Relaxed structures: Fm-3m NbN(100) on P-3m1 PtSe2(0001)

6 cells of NbN(100) on 5 of PtSe2(0001), with [01-1] along [1-100]; the film is strained by +3.7% and −0.2% in the plane and −0.4% along its normal. The learned potential PET-MAD placed the film on the substrate, for up to three pairs of terminations. DFT then relaxed up to 6 Å on each side of the interface, with the rest of the substrate held and the rest of the film rigid, and the same atoms of each slab alone.

The interface (36 N, 36 Nb, 15 Pt and 30 Se atoms), relaxed in r2SCAN+rVV10:
117
Lattice="0 6.461 0 -9.3257 -3.2305 0 0 0 40.32" pbc="T T F"
Se -7.455 -2.155 6.799
Se -9.32 1.076 6.799
Se -5.59 1.076 6.799
Se -1.86 1.076 6.799
Se -3.725 4.306 6.799
Pt -7.455 -0.001 8.104
Pt -3.725 -0.001 8.104
Pt -9.32 3.23 8.104
Pt -5.59 3.229 8.104
Pt -1.86 3.23 8.104
Se -9.323 -1.078 9.39
Se -5.593 -1.078 9.39
Se -7.458 2.153 9.39
Se -3.728 2.153 9.39
Se -1.863 5.383 9.39
Se -7.461 -2.154 12.09
Se -5.595 1.077 12.09
Se -1.865 1.077 12.09
Se -3.73 4.307 12.09
Se 0 4.307 12.09
Pt -7.461 0 13.393
Pt -3.73 0 13.393
Pt 0 0 13.393
Pt -5.595 3.231 13.393
Pt -1.865 3.231 13.393
Se -5.595 -1.077 14.695
Se -7.461 2.154 14.695
Se -3.73 2.154 14.695
Se 0 2.154 14.695
Se -1.865 5.384 14.695
Se -7.475 -2.18 17.312
Se -9.311 1.092 17.291
Se -5.647 1.107 17.302
Se -1.884 1.069 17.267
Se -3.731 4.312 17.266
Pt -7.48 -0.013 18.609
Pt -3.753 0.002 18.563
Pt -9.32 3.225 18.611
Pt -5.638 3.236 18.623
Pt -1.878 3.224 18.561
Se -9.32 -1.094 19.886
Se -5.633 -1.07 19.891
Se -3.705 2.136 19.877
Se -1.935 5.349 19.874
Se -7.5 2.049 20.047
N -4.32 0.385 22.469
N -1.286 0.534 22.454
N -1.282 3.559 22.525
N -4.384 3.807 22.527
Nb -9.151 -1.253 22.607
Nb -5.801 -1.043 22.606
N -7.471 0.38 22.645
Nb -9.078 2.068 22.633
Nb -5.878 2.063 22.636
Nb -3.125 2.085 22.563
N -7.499 3.731 22.623
Nb -2.497 5.317 22.557
N -5.947 -1.338 24.724
N -9.022 -1.007 24.728
Nb -4.527 0.421 24.668
Nb -1.117 0.465 24.666
N -8.984 1.901 24.708
N -2.784 1.937 24.703
N -5.974 2.217 24.705
Nb -7.691 3.694 24.745
Nb -4.25 3.665 24.702
Nb -1.394 3.691 24.698
N -2.848 5.411 24.703
Nb -7.278 0.429 24.765
Nb -8.836 -1.172 26.9
Nb -6.105 -1.136 26.888
N -4.359 0.298 26.873
N -7.493 0.632 26.927
N -1.258 0.626 26.87
Nb -9.231 2.069 26.869
Nb -5.72 2.081 26.869
Nb -3.006 2.068 26.901
N -7.456 3.523 26.921
N -1.261 3.519 26.898
N -4.364 3.861 26.902
Nb -2.61 5.325 26.917
N -9.038 -1.178 29.05
N -5.929 -1.178 29.05
Nb -7.484 0.438 29.05
Nb -4.375 0.438 29.05
Nb -1.267 0.438 29.05
N -9.038 2.053 29.05
N -5.929 2.053 29.05
N -2.821 2.053 29.05
Nb -7.484 3.668 29.05
Nb -4.375 3.668 29.05
Nb -1.267 3.668 29.05
N -2.821 5.283 29.05
N -7.48 0.447 31.205
N -4.371 0.447 31.205
N -1.263 0.447 31.205
N -7.48 3.678 31.205
N -4.371 3.678 31.205
N -1.263 3.678 31.205
Nb -9.035 -1.17 31.369
Nb -5.926 -1.17 31.369
Nb -9.035 2.061 31.369
Nb -5.926 2.061 31.369
Nb -2.818 2.061 31.369
Nb -2.818 5.291 31.369
Nb -7.477 0.443 33.289
Nb -4.369 0.443 33.289
Nb -1.26 0.443 33.289
Nb -7.477 3.674 33.289
Nb -4.369 3.674 33.289
Nb -1.26 3.674 33.289
N -9.029 -1.17 33.554
N -5.92 -1.17 33.554
N -9.029 2.06 33.554
N -5.92 2.06 33.554
N -2.812 2.06 33.554
N -2.812 5.291 33.554

The strained slab of Fm-3m NbN(100) alone (36 N and 36 Nb atoms), relaxed in r2SCAN+rVV10:
72
Lattice="0 6.461 0 -9.3257 -3.2305 0 0 0 25.6" pbc="T T F"
N -4.469 0.549 7.177
N -7.546 0.584 7.205
N -1.329 0.584 7.204
N -7.578 3.78 7.177
N -4.437 3.814 7.205
N -1.36 3.78 7.177
Nb -6.038 -1.085 7.473
Nb -9.104 -0.998 7.483
Nb -2.887 -0.998 7.482
Nb -9.148 2.148 7.473
Nb -2.93 2.147 7.473
Nb -5.995 2.232 7.482
N -9.132 -1.272 9.52
N -5.987 -0.968 9.529
Nb -7.707 0.486 9.487
Nb -4.288 0.501 9.456
Nb -1.49 0.486 9.486
N -6.024 1.959 9.52
N -9.096 2.262 9.529
N -2.879 2.262 9.529
Nb -7.397 3.732 9.455
Nb -4.599 3.717 9.486
Nb -1.18 3.731 9.456
N -2.915 5.189 9.52
Nb -8.994 -1.005 11.698
Nb -6.205 -0.984 11.739
N -4.477 0.473 11.66
N -7.603 0.747 11.663
N -1.386 0.746 11.662
Nb -9.314 2.246 11.739
Nb -5.885 2.226 11.698
Nb -3.097 2.246 11.739
N -7.586 3.703 11.659
N -1.369 3.703 11.659
N -4.495 3.977 11.662
Nb -2.776 5.456 11.698
N -9.098 -1.186 13.847
N -5.989 -1.186 13.847
Nb -7.543 0.429 13.847
Nb -4.435 0.429 13.847
Nb -1.326 0.429 13.847
N -9.098 2.045 13.847
N -5.989 2.045 13.847
N -2.88 2.045 13.847
Nb -7.543 3.66 13.847
Nb -4.435 3.66 13.847
Nb -1.326 3.66 13.847
N -2.88 5.275 13.847
N -7.539 0.439 16.001
N -4.431 0.439 16.001
N -1.322 0.439 16.001
N -7.539 3.669 16.001
N -4.431 3.669 16.001
N -1.322 3.669 16.001
Nb -9.094 -1.178 16.165
Nb -5.986 -1.178 16.165
Nb -9.094 2.052 16.165
Nb -5.986 2.052 16.165
Nb -2.877 2.052 16.165
Nb -2.877 5.283 16.165
Nb -7.537 0.435 18.085
Nb -4.428 0.435 18.085
Nb -1.319 0.435 18.085
Nb -7.537 3.665 18.085
Nb -4.428 3.665 18.085
Nb -1.319 3.665 18.085
N -9.088 -1.178 18.35
N -5.979 -1.178 18.35
N -9.088 2.052 18.35
N -5.979 2.052 18.35
N -2.871 2.052 18.35
N -2.871 5.283 18.35
